Relaxed structures from a DFT study of the gas-phase abstraction WBr5 + SiH3 → WBr4 + SiH3Br

They can include metastable forms and fragments. Learned potentials proposed many of the starting structures.

The products' complex (5 Br, 3 H, 1 Si and 1 W atoms, triplet), relaxed in ωB97X-D3(BJ):
10
pbc="F F F"
W -0.524 0.849 1.422
Br -1.276 2.951 2.336
Br 0.29 -1.581 0.442
Br -1.975 0.901 -0.499
Br -1.077 -0.485 3.338
Br 1.755 1.521 1.097
Si 0.641 -1.09 -1.735
H 1.027 0.328 -1.804
H -0.603 -1.402 -2.461
H 1.742 -1.992 -2.135
